Relaxed structures: Fm-3m KF(100) on C2/c Y2MoO6(100)

4 cells of KF(100) on 1 of Y2MoO6(100), with [001] along [001]; the film is strained by +4.0% and +1.1% in the plane and −0.7% along its normal. The learned potential PET-MAD placed the film on the substrate, for up to three pairs of terminations. DFT then relaxed up to 6 Å on each side of the interface, with the rest of the substrate held and the rest of the film rigid, and the same atoms of each slab alone.

The interface (28 F, 28 K, 12 Mo, 72 O and 24 Y atoms), relaxed in r2SCAN+rVV10:
164
Lattice="5.3349 0 0 0 10.9804 0 0 0 53.76" pbc="T T F"
O 3.603 5.005 6.514
O 0.936 5.978 6.516
O 0.017 2.882 6.612
O 2.686 8.1 6.613
Mo 4.388 4.005 7.627
Mo 1.724 6.979 7.627
Y 1.41 1.5 7.804
Y 4.078 9.481 7.804
O 3.019 3.053 8.422
O 0.352 7.928 8.422
O 2.925 0.168 8.631
O 0.258 10.813 8.625
O 5.158 5.09 8.893
O 2.49 5.893 8.895
O 0.397 2.539 9.251
O 3.063 8.442 9.25
Y 4.227 1.208 10.203
Y 1.598 4.097 10.16
Y 4.266 6.885 10.158
Y 1.561 9.774 10.2
O 2.837 2.594 11.304
O 0.168 8.388 11.304
O 3.375 5.149 11.43
O 0.707 5.832 11.43
O 0.273 0.193 11.584
O 2.94 10.788 11.584
O 0.076 3.07 11.828
O 2.744 7.911 11.828
Mo 4.012 3.936 12.581
Mo 1.344 7.044 12.581
Y 1.73 1.275 12.805
Y 4.397 9.706 12.805
O 2.785 3.242 13.742
O 0.117 7.738 13.742
O 4.827 4.932 13.84
O 2.159 6.049 13.84
O 3.52 0.559 14.289
O 0.852 10.422 14.289
O 0.227 2.248 14.387
O 2.895 8.732 14.387
Y 1.282 4.216 15.324
Y 3.95 6.765 15.324
Mo 4.335 1.554 15.548
Mo 1.667 9.427 15.548
O 2.936 2.421 16.301
O 0.268 8.56 16.301
O 2.734 5.289 16.517
O 0.066 5.691 16.517
O 4.976 0.342 16.699
O 2.309 10.639 16.699
O 0.18 2.897 16.807
O 2.848 8.083 16.807
Y 1.448 1.484 17.937
Y 4.116 4.308 17.937
Y 1.448 6.672 17.937
Y 4.116 9.496 17.937
O 2.717 2.897 19.067
O 0.049 8.083 19.067
O 3.255 0.342 19.174
O 0.588 10.639 19.174
O 0.163 5.289 19.356
O 2.831 5.691 19.356
O 5.296 2.421 19.572
O 2.629 8.56 19.572
Mo 3.897 1.554 20.325
Mo 1.23 9.427 20.325
Y 1.615 4.216 20.549
Y 4.282 6.765 20.549
O 2.67 2.248 21.486
O 0.002 8.732 21.486
O 4.712 0.559 21.584
O 2.045 10.422 21.584
O 3.405 4.932 22.033
O 0.738 6.049 22.033
O 0.113 3.242 22.131
O 2.78 7.738 22.131
Y 1.167 1.275 23.068
Y 3.835 9.706 23.068
Mo 4.22 3.936 23.292
Mo 1.553 7.044 23.292
O 2.817 3.074 24.017
O 0.15 7.907 24.017
O 2.62 0.201 24.285
O 5.288 10.779 24.285
O 4.87 5.149 24.426
O 2.203 5.831 24.426
O 0.057 2.59 24.565
O 2.725 8.39 24.566
Y 3.999 1.198 25.685
Y 1.336 4.055 25.682
Y 4.003 6.924 25.683
Y 1.331 9.78 25.684
O 2.579 2.599 26.711
O 5.248 8.378 26.712
O 3.133 5.119 26.889
O 0.465 5.857 26.89
O 5.327 0.144 27.197
O 2.66 10.833 27.197
O 5.223 2.998 27.412
O 2.557 7.978 27.414
Mo 3.834 3.968 28.114
Mo 1.168 7.007 28.115
Y 1.464 1.418 28.155
Y 4.132 9.558 28.155
O 4.683 4.979 29.218
O 2.016 5.995 29.218
O 2.836 2.995 29.252
O 0.169 7.98 29.253
F 1.014 0.974 30.306
F 3.681 9.997 30.307
K 1.302 4.387 31.225
K 3.97 6.582 31.227
K 3.87 1.56 31.258
K 1.204 9.409 31.26
F 4.013 4.013 31.802
F 1.345 6.956 31.804
F 3.89 1.231 33.992
F 1.223 9.723 33.995
K 1.224 1.406 34.131
K 3.892 9.543 34.131
F 1.266 4.026 34.157
K 3.925 4.167 34.197
K 1.258 6.777 34.197
F 3.933 6.922 34.158
F 1.241 1.358 36.755
K 3.909 1.358 36.755
K 1.241 4.103 36.755
F 3.909 4.103 36.755
F 1.241 6.848 36.755
K 3.909 6.848 36.755
K 1.241 9.593 36.755
F 3.909 9.593 36.755
K 1.241 1.358 39.375
F 3.909 1.358 39.375
F 1.241 4.103 39.375
K 3.909 4.103 39.375
K 1.241 6.848 39.375
F 3.909 6.848 39.375
F 1.241 9.593 39.375
K 3.909 9.593 39.375
F 1.241 1.358 41.995
K 3.909 1.358 41.995
K 1.241 4.103 41.995
F 3.909 4.103 41.995
F 1.241 6.848 41.995
K 3.909 6.848 41.995
K 1.241 9.593 41.995
F 3.909 9.593 41.995
K 1.25 1.366 44.619
F 3.908 1.359 44.631
F 1.241 4.104 44.631
K 3.918 4.111 44.619
F 3.908 6.849 44.631
K 1.25 6.856 44.619
F 1.241 9.594 44.631
K 3.918 9.601 44.619
F 1.239 1.355 47.221
K 3.908 1.358 47.241
K 1.24 4.103 47.241
F 3.906 4.1 47.221
F 1.239 6.845 47.221
K 3.908 6.848 47.241
K 1.24 9.593 47.241
F 3.906 9.59 47.221

The strained slab of Fm-3m KF(100) alone (28 F and 28 K atoms), relaxed in r2SCAN+rVV10:
56
Lattice="5.3349 0 0 0 10.9804 0 0 0 28.8" pbc="T T F"
K 3.914 1.358 6.529
K 1.24 4.104 6.533
K 3.911 6.846 6.533
K 1.247 9.592 6.53
F 1.246 1.355 6.553
F 3.91 4.098 6.551
F 1.243 6.848 6.551
F 3.913 9.593 6.551
F 3.91 1.361 9.15
F 1.241 4.104 9.147
F 3.91 6.846 9.147
K 1.246 1.355 9.16
K 3.912 4.099 9.16
K 1.247 6.85 9.16
F 1.244 9.59 9.15
K 3.914 9.595 9.161
F 1.248 1.355 11.785
K 3.915 1.355 11.785
K 1.248 4.1 11.785
F 3.915 4.1 11.785
F 1.248 6.845 11.785
K 3.915 6.845 11.785
K 1.248 9.591 11.785
F 3.915 9.591 11.785
K 1.248 1.355 14.405
F 3.915 1.355 14.405
F 1.248 4.1 14.405
K 3.915 4.1 14.405
K 1.248 6.845 14.405
F 3.915 6.845 14.405
F 1.248 9.591 14.405
K 3.915 9.591 14.405
F 1.248 1.355 17.024
K 3.915 1.355 17.024
K 1.248 4.1 17.024
F 3.915 4.1 17.024
F 1.248 6.845 17.024
K 3.915 6.845 17.024
K 1.248 9.591 17.024
F 3.915 9.591 17.024
K 1.257 1.363 19.648
K 3.924 4.108 19.648
K 1.257 6.854 19.648
K 3.924 9.599 19.648
F 3.915 1.356 19.66
F 1.247 4.101 19.66
F 3.915 6.846 19.66
F 1.247 9.591 19.66
F 1.246 1.352 22.251
K 3.914 1.355 22.271
K 1.247 4.1 22.271
F 3.913 4.097 22.251
F 1.246 6.842 22.251
K 3.914 6.845 22.271
K 1.247 9.591 22.271
F 3.913 9.588 22.251
